Relaxed structures from a DFT study of Cu on Zr's site in free-standing monolayer 1T-ZrS2

They can include metastable forms and reference structures, such as a clean host or a free molecule. Learned potentials proposed many of the starting structures, and made any amorphous part.

A slab (CuS72Zr35, charge -2, net moment 1 μB), relaxed in HSE06:
108
Lattice="22.0655 0 0 -11.0328 19.1093 0 0 0 19" pbc="T T F"
S 2.126 1.078 7.659
S -0.141 4.324 7.927
S 3.77 4.321 7.867
S 5.605 1.048 7.995
S 1.847 7.47 8.027
S 9.242 1.062 8.097
S 11.05 4.249 8.126
S 7.382 4.255 8.055
S 18.291 4.256 8.083
S 5.522 7.447 8.086
S 9.201 7.437 8.127
S 16.52 7.43 8.113
S -1.887 7.465 8.072
S -3.69 10.625 8.108
S 0.007 10.633 8.086
S 3.695 10.643 8.123
S 14.702 10.6 8.132
S -5.514 13.783 8.116
S -1.824 13.795 8.105
S 1.871 13.812 8.146
S -7.375 16.879 8.056
S -3.656 16.955 8.083
S 0.038 16.981 8.127
S 12.917 1.062 8.15
S 14.716 4.243 8.173
S 12.868 7.431 8.155
S 7.359 10.629 8.165
S 11.025 10.617 8.168
S 5.543 13.836 8.203
S 9.177 13.814 8.242
S 12.863 13.77 8.17
S 10.99 16.874 8.23
S 3.734 16.988 8.195
S 16.675 1.024 8.294
S 7.394 17.091 8.333
S 20.523 1.094 8.482
Zr 1.871 3.086 8.956
Zr -7.44 19.103 9.311
Zr 5.505 3.151 9.406
Zr 0.022 6.375 9.424
Zr 9.192 3.171 9.528
Zr 20.09 3.388 9.51
Zr 3.646 6.346 9.483
Zr 7.335 6.36 9.517
Zr -1.839 9.564 9.517
Zr 1.832 9.564 9.523
Zr -5.526 15.928 9.546
Zr -1.829 15.923 9.544
Zr -3.703 19.086 9.496
Zr 14.73 0.008 9.601
Zr 12.868 3.188 9.59
Zr 16.519 3.179 9.645
Zr 11.023 6.369 9.577
Zr 14.701 6.377 9.604
Zr -3.729 6.464 9.551
Zr -5.537 9.598 9.563
Zr 5.517 9.552 9.555
Zr 9.19 9.557 9.588
Zr 12.867 9.562 9.59
Zr -3.678 12.744 9.553
Zr 0.001 12.748 9.553
Zr 3.684 12.739 9.597
Zr -7.374 12.779 9.573
Zr 11.043 12.764 9.613
Zr 1.857 15.932 9.593
Zr -9.221 16.01 9.632
Zr 0.003 19.104 9.56
Zr 7.382 12.763 9.655
Zr 5.55 15.915 9.682
Zr 9.254 15.992 9.742
Zr 7.396 19.074 9.941
S -0.248 1.587 10.079
Cu 11.061 18.232 10.15
S 3.495 2.164 10.692
S 1.805 5.131 10.725
S 7.295 2.133 10.915
S 5.472 5.253 10.897
S 3.651 8.439 10.946
S 0.003 8.467 10.925
S -5.527 18.086 10.884
S 11.002 2.123 10.996
S 9.16 5.291 10.973
S 12.853 5.309 11.034
S -1.799 5.372 10.976
S 16.545 5.357 11.028
S -3.665 8.513 11.005
S 7.334 8.454 10.991
S 11.025 8.477 11.025
S 14.711 8.506 11.02
S 5.488 11.634 11.03
S -5.496 11.671 11.008
S -1.836 11.675 10.979
S 1.827 11.658 10.997
S 12.89 11.664 11.032
S -7.289 14.834 11.016
S -3.667 14.869 10.978
S -0.005 14.862 11.003
S -1.842 18.051 10.969
S 1.834 18.058 11.023
S 14.685 2.135 11.067
S 18.41 2.264 11.104
S 9.201 11.641 11.058
S 7.313 14.808 11.123
S 11.086 14.813 11.114
S 3.659 14.853 11.057
S -8.921 18.011 11.057
S 5.461 18.044 11.169
S 9.082 17.914 11.341

A slab (CuS72Zr35, charge +2, net moment 1 μB), relaxed in rev-vdW-DF2:
108
Lattice="21.9866 0 0 -10.9933 19.041 0 0 0 19" pbc="T T F"
S 7.264 16.888 7.748
S 20.019 1.203 7.755
S 11.051 16.737 7.755
S 16.377 1.145 7.892
S 9.18 13.611 7.892
S 1.795 13.73 7.948
S 5.475 13.684 7.883
S 3.596 16.941 7.883
S 12.756 1.114 8.032
S 18.293 4.305 8.029
S -0.022 10.542 8.034
S 3.671 10.518 8.011
S 7.342 10.491 8.032
S 12.875 13.689 8.028
S -1.875 13.751 8.033
S -0.049 16.961 8.01
S 9.133 1.118 8.13
S 14.629 4.281 8.105
S -1.858 7.372 8.104
S 1.868 7.351 8.098
S 5.534 7.35 8.131
S 11.022 10.529 8.105
S -3.698 10.559 8.109
S -5.538 13.746 8.103
S -3.693 16.983 8.096
S 0.209 4.128 8.214
S 10.968 4.259 8.173
S 9.172 7.369 8.173
S 12.825 7.405 8.184
S 16.491 7.399 8.175
S 14.653 10.582 8.174
S -7.313 17.158 8.212
S 5.425 1.09 8.317
S 3.656 4.153 8.318
S 7.304 4.217 8.255
Cu 10.165 18.564 8.629
Zr 9.137 15.852 9.181
Zr 7.302 19.028 9.181
Zr 20.062 3.196 9.331
Zr 12.8 15.777 9.329
Zr 5.469 15.852 9.254
Zr 0.004 12.696 9.439
Zr 3.653 12.69 9.383
Zr 7.321 12.709 9.368
Zr 1.823 15.859 9.381
Zr 3.673 19.026 9.367
Zr 16.447 3.145 9.483
Zr -0.035 6.384 9.489
Zr -1.832 9.536 9.525
Zr 1.834 9.529 9.484
Zr 5.517 9.562 9.52
Zr -3.651 12.686 9.524
Zr 10.947 12.672 9.482
Zr -5.482 15.818 9.488
Zr -1.824 15.865 9.483
Zr 0.046 19.037 9.518
Zr 7.439 0.024 9.58
Zr 12.822 3.173 9.56
Zr 14.654 6.344 9.63
Zr 3.741 6.43 9.582
Zr 9.159 9.518 9.56
Zr 12.821 9.519 9.63
Zr 16.476 9.512 9.612
S 0.963 0.558 9.732
Zr 9.196 3.2 9.67
Zr 7.369 6.364 9.669
Zr 11.017 6.36 9.656
Zr 18.298 6.352 9.656
Zr 14.65 12.67 9.655
Zr 5.563 3.212 9.812
Zr 1.922 3.421 9.946
Zr -7.069 18.995 9.945
S 9.076 17.934 10.599
S 7.315 14.845 10.729
S 5.521 17.953 10.729
S 18.367 2.022 10.792
S 3.689 14.824 10.793
S 10.935 14.895 10.791
S 14.692 2.045 10.928
S -1.8 5.18 10.948
S 1.842 11.659 10.89
S 5.484 11.688 10.883
S 9.118 11.701 10.928
S 0.025 14.807 10.889
S -7.407 14.893 10.946
S 1.87 17.946 10.882
S 0.035 1.949 11.017
S 11.041 2.074 11.034
S 16.5 5.215 11.026
S -3.63 8.469 11.038
S 0.012 8.452 10.961
S 3.651 8.509 10.995
S 7.317 8.525 11.035
S -5.474 11.663 11.038
S -1.807 11.651 10.955
S 12.767 11.683 11.026
S -3.667 14.826 10.96
S -1.799 17.948 10.994
S -9.289 18.098 11.014
S 7.402 2.077 11.14
S 9.179 5.299 11.12
S 12.842 5.257 11.07
S 5.501 5.372 11.14
S 10.973 8.493 11.07
S 14.663 8.466 11.078
S 1.817 5.445 11.188
S -5.369 17.892 11.187
S 3.702 2.136 11.252

A slab (CuS72Zr35, charge +1), relaxed in r2SCAN+rVV10:
108
Lattice="22.0701 0 0 -11.035 19.1132 0 0 0 19" pbc="T T F"
S 20.116 1.134 7.823
S 11.04 16.854 7.824
S 5.491 13.771 7.948
S 3.636 16.983 7.948
S 7.294 16.953 7.877
S 12.829 1.095 8.018
S 16.481 1.107 7.951
S 18.37 4.294 8.024
S -0.027 10.588 8.032
S 3.674 10.581 8.007
S 7.363 10.563 8.018
S 9.199 13.72 7.951
S -1.879 13.795 8.032
S 1.807 13.785 7.978
S 12.904 13.763 8.025
S -0.035 17.005 8.008
S 9.175 1.105 8.077
S 11.024 4.268 8.106
S 14.706 4.279 8.073
S -1.857 7.399 8.088
S 1.854 7.382 8.075
S 5.544 7.393 8.077
S 9.208 7.413 8.106
S 12.886 7.44 8.122
S 16.567 7.426 8.136
S -3.703 10.604 8.091
S 11.059 10.596 8.073
S 14.714 10.635 8.137
S -5.556 13.805 8.088
S -3.714 17.028 8.075
S 0.2 4.134 8.197
S 7.336 4.236 8.174
S -7.353 17.219 8.197
S 5.441 1.083 8.26
S 3.658 4.169 8.26
Cu 10.186 18.624 8.935
Zr 20.152 3.132 9.287
Zr 12.788 15.887 9.287
Zr 9.191 15.971 9.321
Zr 7.391 19.088 9.32
Zr 0.004 12.744 9.443
Zr 3.673 12.745 9.41
Zr 7.354 12.779 9.391
Zr 1.839 15.921 9.41
Zr 5.514 15.926 9.378
Zr 3.709 19.093 9.391
Zr 7.464 0.02 9.513
Zr 16.526 3.14 9.467
Zr 12.881 3.181 9.503
Zr -0.049 6.39 9.483
Zr 3.749 6.453 9.513
Zr -1.845 9.564 9.508
Zr 1.838 9.561 9.455
Zr 5.537 9.605 9.476
Zr 9.195 9.565 9.503
Zr -3.675 12.733 9.509
Zr 10.982 12.742 9.467
Zr -5.525 15.875 9.483
Zr -1.836 15.924 9.455
Zr 0.052 19.106 9.476
Zr 9.234 3.211 9.579
Zr 7.398 6.392 9.579
Zr 11.064 6.388 9.564
Zr 14.72 6.365 9.562
Zr 18.38 6.353 9.616
Zr 16.537 9.548 9.563
Zr 12.872 9.566 9.562
Zr 14.691 12.742 9.617
Zr 5.585 3.224 9.712
S 0.93 0.54 9.833
Zr 1.927 3.424 9.898
Zr -7.104 19.069 9.898
S 18.441 2.082 10.827
S 3.666 14.859 10.837
S 7.33 14.854 10.807
S 11.024 14.93 10.827
S 5.494 18.034 10.807
S 9.046 17.965 10.8
S 14.73 2.081 10.903
S -1.809 5.2 10.906
S 0.01 8.478 10.926
S 3.671 8.523 10.935
S -1.828 11.686 10.928
S 1.835 11.681 10.876
S 5.5 11.698 10.873
S 9.167 11.717 10.903
S -7.436 14.948 10.906
S -3.687 14.882 10.927
S -0.001 14.861 10.877
S -1.818 18.03 10.936
S 1.846 18.028 10.873
S 7.429 2.099 11.043
S 11.069 2.097 10.959
S 9.215 5.321 11.015
S 12.883 5.287 10.985
S 16.554 5.252 10.976
S 5.532 5.384 11.043
S -3.657 8.495 10.987
S 7.35 8.538 10.959
S 11.02 8.513 10.985
S 14.712 8.494 11.004
S -5.507 11.699 10.988
S 12.826 11.711 10.976
S 0.08 2.005 11.068
S 1.843 5.453 11.13
S -5.39 17.983 11.131
S -9.259 18.184 11.065
S 3.736 2.157 11.177

A slab (CuS72Zr35, charge +1), relaxed in rev-vdW-DF2:
108
Lattice="21.9866 0 0 -10.9933 19.041 0 0 0 19" pbc="T T F"
S 20.022 1.141 7.796
S 10.999 16.77 7.796
S 16.413 1.109 7.934
S 5.47 13.717 7.932
S 9.167 13.66 7.935
S 3.621 16.92 7.932
S 7.26 16.886 7.86
S 12.777 1.096 8.007
S 18.295 4.289 8.023
S -0.032 10.546 8.023
S 3.661 10.539 7.994
S 7.338 10.518 8.006
S -1.876 13.74 8.023
S 1.798 13.732 7.963
S 12.862 13.7 8.024
S -0.035 16.942 7.994
S 9.141 1.108 8.066
S 10.984 4.256 8.103
S 14.65 4.269 8.071
S -1.859 7.37 8.087
S 1.848 7.354 8.061
S 5.529 7.362 8.066
S 9.178 7.384 8.103
S 12.839 7.413 8.127
S 16.505 7.399 8.146
S -3.693 10.562 8.094
S 11.022 10.554 8.072
S 14.66 10.595 8.147
S -5.54 13.745 8.087
S -3.7 16.964 8.061
S 0.206 4.117 8.19
S 7.309 4.22 8.172
S -7.324 17.161 8.19
S 5.416 1.084 8.258
S 3.647 4.148 8.258
Cu 10.143 18.55 8.915
Zr 20.076 3.126 9.288
Zr 12.745 15.824 9.288
Zr 9.153 15.904 9.311
Zr 7.356 19.016 9.311
Zr 0.005 12.696 9.442
Zr 3.659 12.695 9.406
Zr 7.327 12.732 9.388
Zr 1.831 15.861 9.407
Zr 5.489 15.863 9.375
Zr 3.696 19.021 9.388
Zr 7.439 0.023 9.51
Zr 16.462 3.129 9.474
Zr 12.831 3.169 9.51
Zr -0.048 6.367 9.478
Zr 3.738 6.43 9.51
Zr -1.837 9.529 9.519
Zr 1.832 9.525 9.454
Zr 9.16 9.528 9.51
Zr 5.518 9.57 9.477
Zr -3.659 12.685 9.519
Zr 10.941 12.693 9.474
Zr -5.502 15.815 9.479
Zr -1.828 15.864 9.455
Zr 0.054 19.035 9.477
Zr 9.2 3.201 9.587
Zr 14.665 6.341 9.58
Zr 18.31 6.329 9.642
Zr 7.372 6.367 9.587
Zr 11.024 6.365 9.58
Zr 12.824 9.53 9.581
Zr 16.473 9.511 9.585
Zr 14.636 12.693 9.643
Zr 5.567 3.214 9.729
S 0.933 0.541 9.839
Zr 1.923 3.413 9.911
Zr -7.073 18.999 9.911
S 18.373 2.066 10.837
S 3.652 14.802 10.847
S 7.301 14.797 10.817
S 10.976 14.879 10.837
S 9.003 17.892 10.806
S 5.472 17.965 10.817
S 14.675 2.067 10.919
S -1.795 5.174 10.926
S 0.015 8.444 10.942
S 3.655 8.491 10.948
S -1.816 11.645 10.949
S 1.829 11.638 10.888
S 5.477 11.654 10.885
S 9.127 11.676 10.919
S -3.672 14.832 10.942
S 0 14.806 10.888
S -7.41 14.9 10.926
S -1.812 17.961 10.948
S 1.838 17.957 10.885
S 11.03 2.085 10.977
S 16.489 5.225 11.005
S 9.179 5.3 11.039
S 12.833 5.263 11.011
S -3.638 8.465 11.018
S 7.32 8.509 10.977
S 10.974 8.482 11.011
S 14.655 8.461 11.037
S -5.482 11.658 11.019
S 12.769 11.668 11.006
S 0.06 2.015 11.091
S 7.407 2.087 11.063
S 1.837 5.442 11.146
S 5.51 5.371 11.063
S -5.36 17.91 11.147
S -9.219 18.089 11.088
S 3.726 2.151 11.204

A slab (CuS72Zr35, net moment 1 μB), relaxed in rev-vdW-DF2:
108
Lattice="21.9866 0 0 -10.9933 19.041 0 0 0 19" pbc="T T F"
S 2.039 1.102 7.567
S 3.785 4.332 7.805
S 5.611 1.066 7.888
S -0.167 4.28 7.905
S 7.381 4.259 8.018
S -1.897 7.424 8.032
S 1.853 7.445 7.988
S 0.011 10.595 8.047
S -7.377 16.785 7.952
S -3.643 16.903 8.015
S 9.214 1.061 8.061
S 11.026 4.239 8.127
S 18.218 4.218 8.096
S 5.52 7.431 8.066
S 9.184 7.422 8.131
S 16.45 7.393 8.111
S -3.69 10.577 8.066
S 3.695 10.611 8.101
S 14.635 10.554 8.115
S -5.51 13.716 8.055
S -1.819 13.747 8.056
S 12.789 13.709 8.14
S 1.872 13.767 8.119
S 0.044 16.927 8.094
S 12.883 1.062 8.155
S 14.677 4.215 8.196
S 12.825 7.398 8.162
S 7.348 10.599 8.171
S 10.984 10.584 8.179
S 5.54 13.797 8.207
S 3.737 16.927 8.198
S 16.642 1.006 8.342
S 9.151 13.8 8.282
S 10.891 16.83 8.25
S 7.403 17.044 8.401
S 20.608 0.995 8.619
Zr 1.907 3.124 8.91
Zr 3.593 0.019 9.105
Zr 5.498 3.151 9.359
Zr 0.038 6.36 9.377
Zr 9.155 3.158 9.516
Zr 20.015 3.378 9.514
Zr 3.657 6.337 9.472
Zr 7.315 6.338 9.52
Zr -3.718 6.449 9.543
Zr -1.82 9.54 9.479
Zr 1.837 9.531 9.5
Zr -7.35 12.731 9.55
Zr -3.668 12.704 9.509
Zr 0.005 12.71 9.52
Zr -5.509 15.879 9.463
Zr -1.833 15.869 9.498
Zr -3.702 19.021 9.462
Zr -0.013 19.033 9.55
Zr 14.665 0 9.617
Zr 12.807 3.176 9.615
Zr 10.974 6.347 9.604
Zr 14.636 6.35 9.631
Zr 5.508 9.52 9.565
Zr 9.157 9.516 9.625
Zr 12.819 9.523 9.611
Zr -5.524 9.572 9.553
Zr 3.676 12.688 9.601
Zr -9.181 15.914 9.579
Zr 1.846 15.874 9.589
Zr 16.448 3.159 9.712
Zr 7.358 12.702 9.675
Zr 10.998 12.693 9.652
Zr 5.522 15.846 9.708
Zr 9.192 15.89 9.896
Cu 10.919 18.354 9.988
Zr 7.341 18.979 10.043
S -0.128 1.668 10.245
S 3.502 2.123 10.622
S 1.806 5.105 10.705
S -5.58 18.037 10.807
S 7.253 2.115 10.896
S 5.453 5.219 10.894
S 0.003 8.427 10.906
S -3.674 14.826 10.939
S -8.986 18.026 10.896
S 10.954 2.105 11.016
S -1.773 5.341 10.965
S 9.125 5.261 10.999
S 3.632 8.408 10.952
S 7.304 8.419 11.025
S -3.635 8.483 10.992
S 14.678 8.481 11.048
S -5.469 11.641 10.997
S -1.829 11.631 10.954
S 1.811 11.613 10.991
S -7.269 14.812 10.984
S -0.022 14.804 10.987
S -1.861 17.982 10.952
S 1.818 17.982 11.039
S 14.628 2.111 11.109
S 18.382 2.261 11.147
S 12.812 5.284 11.07
S 16.514 5.345 11.063
S 10.994 8.445 11.067
S 5.464 11.592 11.06
S 9.171 11.602 11.109
S 12.868 11.628 11.06
S 3.635 14.796 11.081
S 7.27 14.737 11.197
S 11.103 14.772 11.158
S 5.422 17.961 11.239
S 9.092 17.857 11.433

A slab (CuS72Zr35, charge -1), relaxed in rev-vdW-DF2:
108
Lattice="21.9866 0 0 -10.9933 19.041 0 0 0 19" pbc="T T F"
S 1.992 1.152 7.605
S 5.614 1.073 7.829
S 3.736 4.327 7.829
S -0.108 4.242 7.917
S 7.397 4.271 7.919
S -7.374 16.827 7.917
S 9.203 1.046 7.995
S 11.043 4.239 8.016
S -1.853 7.403 8.029
S 1.821 7.426 7.994
S 5.507 7.448 7.995
S 9.193 7.444 8.016
S 12.849 7.419 8.044
S -3.668 10.577 8.049
S -5.509 13.735 8.029
S -3.652 16.906 7.994
S 12.865 1.041 8.083
S 14.695 4.207 8.079
S 18.324 4.175 8.073
S 16.504 7.396 8.052
S -0.008 10.585 8.053
S 3.662 10.611 8.072
S 7.333 10.621 8.082
S 10.991 10.623 8.08
S 14.657 10.596 8.053
S -1.831 13.741 8.053
S 1.841 13.758 8.115
S 12.777 13.783 8.074
S 0.027 16.908 8.072
S 16.593 0.976 8.228
S 5.491 13.8 8.174
S 9.142 13.883 8.228
S 3.702 16.898 8.175
S 20.22 0.858 8.281
S 10.853 17.086 8.284
S 7.347 16.937 8.357
Zr 3.614 0.063 9.079
Zr 1.862 3.1 9.081
Zr 5.505 3.179 9.284
Zr 7.306 0 9.428
Zr 9.169 3.172 9.413
Zr 0.013 6.302 9.44
Zr 3.653 6.328 9.428
Zr 7.331 6.356 9.413
Zr -5.53 15.902 9.439
Cu 0.001 0.004 9.499
Zr 10.993 0 9.499
Zr -1.778 3.08 9.5
Zr 12.841 3.173 9.513
Zr -3.642 6.309 9.501
Zr 14.676 6.342 9.499
Zr 11.001 6.352 9.472
Zr -5.496 9.52 9.501
Zr -1.836 9.502 9.501
Zr 1.825 9.507 9.487
Zr 5.497 9.521 9.5
Zr 9.168 9.535 9.513
Zr 12.829 9.54 9.5
Zr -7.351 12.732 9.5
Zr -3.683 12.7 9.501
Zr -0.008 12.69 9.528
Zr -1.849 15.869 9.486
Zr -9.215 15.959 9.503
Zr 14.679 0.001 9.573
Zr 16.522 3.141 9.561
Zr 3.662 12.686 9.586
Zr 7.341 12.714 9.571
Zr 10.979 12.739 9.562
Zr 1.823 15.87 9.586
Zr 5.487 15.862 9.716
Zr 9.13 15.944 9.919
Zr 7.377 18.979 9.92
S 3.646 2.105 10.642
S 0.141 1.96 10.72
S -9.229 18.185 10.718
S 7.291 2.145 10.825
S 1.852 5.159 10.773
S 5.502 5.243 10.825
S -5.601 18.066 10.772
S 10.966 2.134 10.927
S -1.784 5.259 10.928
S 9.151 5.284 10.885
S 12.824 5.3 10.946
S -3.664 8.446 10.949
S 0.002 8.418 10.921
S 3.66 8.42 10.917
S 7.33 8.431 10.928
S 11.001 8.456 10.947
S -5.511 11.646 10.949
S -3.702 14.834 10.921
S -7.331 14.867 10.929
S -1.872 18.001 10.917
S 14.644 2.136 11.006
S 16.502 5.306 10.971
S 14.661 8.464 10.952
S -1.856 11.623 10.956
S 1.801 11.598 10.984
S 5.486 11.594 11.004
S 9.171 11.615 11.005
S 12.846 11.639 10.972
S -0.05 14.802 10.984
S 1.789 17.996 11.004
S 18.366 2.214 11.084
S 3.595 14.77 11.08
S 11.099 14.8 11.085
S 7.256 14.715 11.17
S 5.378 17.969 11.172
S 8.998 17.891 11.395

A slab (CuS72Zr35, charge -2, net moment 1 μB), relaxed in r2SCAN+rVV10:
108
Lattice="22.0701 0 0 -11.035 19.1132 0 0 0 19" pbc="T T F"
S 1.995 1.152 7.785
S 5.595 1.069 7.931
S 3.723 4.311 7.932
S 9.226 1.05 8.022
S -0.051 4.254 7.991
S 7.403 4.274 7.966
S 11.067 4.251 8.018
S 1.823 7.447 8.042
S 12.893 7.444 8.033
S 5.522 7.464 8.022
S 9.215 7.458 8.018
S -7.376 16.942 7.991
S -3.674 16.969 8.042
S 12.893 1.044 8.072
S 16.593 1.009 8.144
S 14.737 4.234 8.052
S 18.409 4.213 8.067
S -1.839 7.432 8.064
S 16.572 7.432 8.056
S -3.672 10.622 8.074
S -0.008 10.622 8.086
S 3.667 10.637 8.083
S 7.351 10.644 8.071
S 11.035 10.646 8.051
S 14.722 10.636 8.056
S -5.518 13.805 8.064
S -1.84 13.796 8.086
S 1.836 13.803 8.117
S 5.5 13.828 8.139
S 12.853 13.836 8.067
S 9.17 13.866 8.143
S 0.01 16.97 8.083
S 3.69 16.963 8.14
S 20.265 0.924 8.187
S 7.343 16.981 8.217
S 10.932 17.089 8.187
Zr 3.59 0.044 9.28
Zr 1.834 3.086 9.28
Zr 5.511 3.182 9.352
Zr 9.199 3.182 9.431
Zr 7.355 6.376 9.431
Cu 0.001 0 9.498
Zr 7.323 0.003 9.454
Zr 11.035 0 9.499
Zr -1.758 3.045 9.5
Zr 12.893 3.179 9.483
Zr 16.595 3.152 9.498
Zr -3.646 6.317 9.499
Zr 0.009 6.317 9.501
Zr 3.664 6.341 9.454
Zr 11.045 6.377 9.456
Zr 14.736 6.365 9.474
Zr -1.845 9.534 9.524
Zr 1.836 9.537 9.514
Zr -5.517 9.557 9.499
Zr 5.518 9.557 9.498
Zr 9.2 9.575 9.482
Zr 12.88 9.58 9.474
Zr -3.701 12.749 9.524
Zr -0.009 12.737 9.541
Zr -7.388 12.797 9.499
Zr 7.372 12.772 9.542
Zr 11.026 12.796 9.497
Zr -1.858 15.934 9.514
Zr -5.56 15.963 9.501
Zr -9.278 16.068 9.5
Zr 3.712 19.111 9.544
Zr 3.68 12.737 9.565
Zr 1.836 15.932 9.566
Zr 5.524 15.931 9.644
Zr 9.201 16.028 9.719
Zr 7.445 19.07 9.717
S 0.103 2.024 10.812
S 3.693 2.132 10.781
S -9.229 18.19 10.812
S 11.025 2.143 10.914
S 7.345 2.151 10.857
S 1.865 5.247 10.855
S -1.817 5.278 10.932
S 5.535 5.286 10.857
S 9.199 5.311 10.88
S 12.875 5.318 10.911
S 16.553 5.309 10.934
S -3.687 8.477 10.942
S 0.001 8.468 10.946
S 3.685 8.47 10.925
S 7.369 8.476 10.913
S 11.042 8.492 10.911
S 14.708 8.492 10.924
S -5.537 11.682 10.942
S 12.874 11.681 10.934
S -7.373 14.901 10.932
S -3.701 14.88 10.946
S -5.558 18.105 10.855
S -1.858 18.07 10.926
S 14.709 2.145 10.955
S 18.411 2.171 11.008
S 5.513 11.649 10.974
S -1.858 11.67 10.965
S 1.821 11.655 10.978
S 9.212 11.666 10.954
S 3.633 14.84 11.03
S -0.031 14.863 10.978
S 11.086 14.859 11.008
S 1.809 18.063 10.975
S 7.312 14.802 11.065
S 5.441 18.044 11.066
S 9.038 17.961 11.215

A slab (CuS72Zr35, charge -2, net moment 1 μB), relaxed in rev-vdW-DF2:
108
Lattice="21.9866 0 0 -10.9933 19.041 0 0 0 19" pbc="T T F"
S 1.961 1.132 7.751
S 9.188 1.041 7.95
S 5.554 1.054 7.877
S 11.029 4.234 7.947
S 3.69 4.282 7.877
S 7.368 4.254 7.892
S 5.496 7.436 7.95
S 9.181 7.434 7.947
S 12.85 1.037 8.007
S -0.06 4.229 7.967
S 14.693 4.216 8
S 18.352 4.193 8.043
S -1.835 7.399 8.028
S 1.803 7.415 7.988
S 12.852 7.42 7.975
S 16.518 7.403 8.015
S -3.66 10.581 8.032
S -0.014 10.579 8.034
S 3.647 10.598 8.02
S 7.323 10.609 8.007
S 10.998 10.616 8
S 14.67 10.603 8.015
S -1.839 13.739 8.034
S -5.503 13.751 8.027
S 12.807 13.797 8.042
S -7.361 16.875 7.967
S -3.67 16.895 7.987
S 0.009 16.9 8.02
S 16.554 0.998 8.109
S 1.827 13.749 8.059
S 5.479 13.783 8.087
S 9.141 13.837 8.109
S 3.683 16.895 8.087
S 20.211 0.913 8.196
S 7.325 16.923 8.201
S 10.896 17.047 8.195
Zr 3.575 0.033 9.277
Cu 0.252 0.146 9.33
Zr 1.816 3.079 9.277
Zr 5.488 3.168 9.296
Zr 7.293 0.002 9.397
Zr 10.991 -0.002 9.441
Zr 9.163 3.168 9.366
Zr 12.843 3.166 9.43
Zr 3.648 6.314 9.397
Zr 14.68 6.34 9.434
Zr 7.325 6.351 9.366
Zr 11.001 6.351 9.398
Zr 5.494 9.519 9.441
Zr 9.164 9.539 9.429
Zr 12.83 9.543 9.434
Zr 20.23 3.032 9.503
Zr 16.531 3.137 9.471
Zr -3.634 6.293 9.485
Zr 0.006 6.295 9.475
Zr -5.498 9.52 9.47
Zr -1.838 9.498 9.493
Zr 1.829 9.501 9.468
Zr -7.36 12.747 9.484
Zr -3.687 12.7 9.493
Zr -0.009 12.688 9.498
Zr 3.665 12.688 9.519
Zr 7.343 12.724 9.494
Zr 10.982 12.748 9.47
Zr -5.538 15.898 9.475
Zr -1.851 15.874 9.467
Zr 1.827 15.871 9.519
Zr 12.741 16.003 9.502
Zr 3.697 19.038 9.494
Zr 5.5 15.869 9.618
Zr 9.155 15.963 9.736
Zr 7.409 18.988 9.737
S 0.123 2.049 10.841
S 3.688 2.129 10.763
S 7.318 2.145 10.81
S 1.868 5.238 10.836
S 5.517 5.265 10.81
S 9.16 5.288 10.828
S -5.523 18.039 10.836
S -9.157 18.123 10.841
S 10.977 2.136 10.866
S 14.642 2.134 10.924
S -1.809 5.268 10.933
S 12.818 5.295 10.872
S 16.481 5.289 10.918
S -3.674 8.449 10.929
S 0.006 8.44 10.924
S 3.675 8.435 10.884
S 7.338 8.439 10.865
S 10.994 8.454 10.872
S 14.647 8.456 10.9
S -5.513 11.635 10.929
S -1.847 11.627 10.942
S 1.814 11.609 10.945
S 5.491 11.599 10.936
S 9.17 11.614 10.923
S 12.821 11.628 10.918
S -7.336 14.84 10.932
S -3.681 14.826 10.924
S -0.032 14.807 10.945
S -1.851 18.005 10.883
S 1.797 17.996 10.936
S 18.331 2.173 11.014
S 3.609 14.777 11.001
S 11.047 14.788 11.014
S 7.266 14.727 11.056
S 5.394 17.97 11.057
S 8.959 17.867 11.249
